Relaxed structures: Pm-3m VIr3(111) on Fm-3m ScB12(111)

1 cell of VIr3(111) on 1 of ScB12(111), with [01-1] along [10-1]; the film is strained by −2.6% and −2.6% in the plane and +1.1% along its normal. The learned potential PET-MAD placed the film on the substrate, for up to three pairs of terminations. DFT then relaxed up to 6 Å on each side of the interface, with the rest of the substrate held and the rest of the film rigid, and the same atoms of each slab alone.

The interface (36 B, 18 Ir, 3 Sc and 6 V atoms), relaxed in r2SCAN+rVV10:
63
Lattice="5.2314 0 0 -2.6157 4.5305 0 0 0 38.4" pbc="T T F"
B 2.627 0.598 7.119
B 1.822 1.978 7.125
B 3.417 1.983 7.116
Sc 2.609 4.53 7.85
B -0.865 2.529 8.349
B 0.863 2.526 8.348
B 0.004 4.023 8.342
B 1.728 0.02 9.794
B 3.503 0.02 9.797
B 0.881 1.483 9.796
B 4.346 1.485 9.796
B 1.77 3.015 9.806
B 3.46 3.016 9.805
B 0.001 2 11.239
B -0.883 3.532 11.241
B 0.882 3.534 11.242
Sc 2.616 1.51 11.919
B 0 1.023 12.608
B -1.73 4.019 12.608
B 1.73 4.019 12.608
B 1.772 0 14.055
B 3.459 0 14.055
B -0.886 1.535 14.055
B 0.886 1.535 14.055
B -1.73 2.996 14.055
B 1.73 2.996 14.055
B 0.885 0.511 15.499
B 4.346 0.511 15.496
B 2.615 3.508 15.499
Sc -0.014 3.028 16.316
B 1.737 1.003 16.862
B 3.49 1.004 16.858
B 2.614 2.523 16.862
B -0.849 1.498 18.305
B 0.837 1.495 18.306
B -1.747 3.058 18.312
B 1.737 3.055 18.306
B -0.908 4.512 18.312
B 0.893 4.514 18.305
V 5.219 0.005 19.829
Ir 2.612 0.007 20.336
Ir 1.306 2.264 20.333
Ir 3.913 2.262 20.336
V 2.614 1.509 22.413
Ir -0.003 1.509 22.541
Ir -1.308 3.773 22.535
Ir 1.305 3.774 22.541
V -0.002 3.018 24.656
Ir 1.299 0.752 24.763
Ir 3.923 0.752 24.756
Ir 2.612 3.025 24.763
V 0 0 26.909
Ir 1.304 2.265 26.965
Ir 3.923 2.263 26.965
Ir -0.003 4.527 26.965
Ir -0.005 1.504 29.172
Ir -1.314 3.777 29.173
Ir 1.309 3.774 29.174
V 2.613 1.507 29.279
Ir 1.328 0.766 31.34
Ir 3.9 0.764 31.342
V 0 3.018 31.28
Ir 2.618 2.994 31.342

The strained slab of Pm-3m VIr3(111) alone (18 Ir and 6 V atoms), relaxed in r2SCAN+rVV10:
24
Lattice="5.2314 0 0 -2.6157 4.5305 0 0 0 24" pbc="T T F"
Ir 2.619 0.019 6.481
Ir 1.335 2.244 6.481
Ir 3.904 2.244 6.481
V 5.218 0.002 6.567
V 2.623 1.501 8.521
Ir 0.001 1.505 8.682
Ir -1.305 3.768 8.684
Ir 1.308 3.769 8.682
Ir 1.306 0.751 10.881
Ir 3.918 0.752 10.874
V -0.007 3.018 10.942
Ir 2.613 3.015 10.88
Ir 1.303 2.262 13.109
Ir 3.922 2.26 13.109
Ir -0.003 4.525 13.11
V 2.615 4.528 13.054
Ir -0.005 1.501 15.316
Ir -1.314 3.774 15.317
Ir 1.309 3.771 15.319
V 2.613 1.504 15.423
V 0 3.016 17.425
Ir 1.328 0.763 17.485
Ir 3.9 0.762 17.486
Ir 2.617 2.992 17.487

The interface (36 B, 18 Ir, 3 Sc and 6 V atoms), relaxed in r2SCAN+rVV10:
63
Lattice="5.2314 0 0 -2.6157 4.5305 0 0 0 38.4" pbc="T T F"
B 0.521 1.291 7.027
B -1.232 4.315 7.022
B 4.051 1.319 7.326
B 3.203 2.821 7.35
B 1.44 2.688 7.397
B 0.44 4.413 7.382
B 0.043 1.988 8.643
B -0.858 3.602 8.649
B 0.87 3.516 8.782
Sc 2.602 1.498 9.502
B 0.003 1.028 10.062
B -1.717 4.044 10.064
B 1.749 4.024 10.11
B 1.772 0 11.525
B 3.459 0 11.525
B -0.886 1.535 11.525
B 0.886 1.535 11.525
B -1.73 2.996 11.525
B 1.73 2.996 11.525
B 0.886 0.511 12.972
B 4.345 0.511 12.972
B 2.616 3.508 12.972
Sc 0 3.02 13.661
B 1.722 1 14.344
B 3.494 1.004 14.34
B 2.617 2.541 14.341
B -0.863 1.524 15.786
B 0.825 1.527 15.772
B 1.704 3.049 15.768
B -1.757 3.055 15.814
B -0.908 4.525 15.815
B 0.862 4.51 15.78
B 2.632 0.495 17.241
B 1.74 2.013 17.219
B 3.501 2.014 17.244
Sc 5.199 0.018 17.776
B -0.871 2.512 18.613
B 0.887 2.508 18.601
B 0.013 4.032 18.613
Ir 0.023 1.502 20.346
Ir 1.33 3.764 20.344
Ir -1.288 3.769 20.355
V 2.638 1.501 20.492
V 0.021 3.013 22.515
Ir 1.33 0.747 22.599
Ir 3.942 0.747 22.59
Ir 2.638 3.011 22.599
Ir -1.282 2.256 24.809
Ir 1.327 2.257 24.811
Ir 0.024 4.518 24.808
V -2.596 4.523 24.912
Ir 0.023 1.498 27.041
V 2.642 1.502 26.985
Ir -1.286 3.766 27.041
Ir 1.334 3.764 27.041
Ir 3.944 0.748 29.249
Ir 2.638 3.005 29.248
Ir 1.335 0.745 29.25
V 0.024 3.008 29.355
Ir -1.261 2.268 31.416
Ir 1.311 2.266 31.418
V -2.589 4.52 31.357
Ir 0.028 4.496 31.418
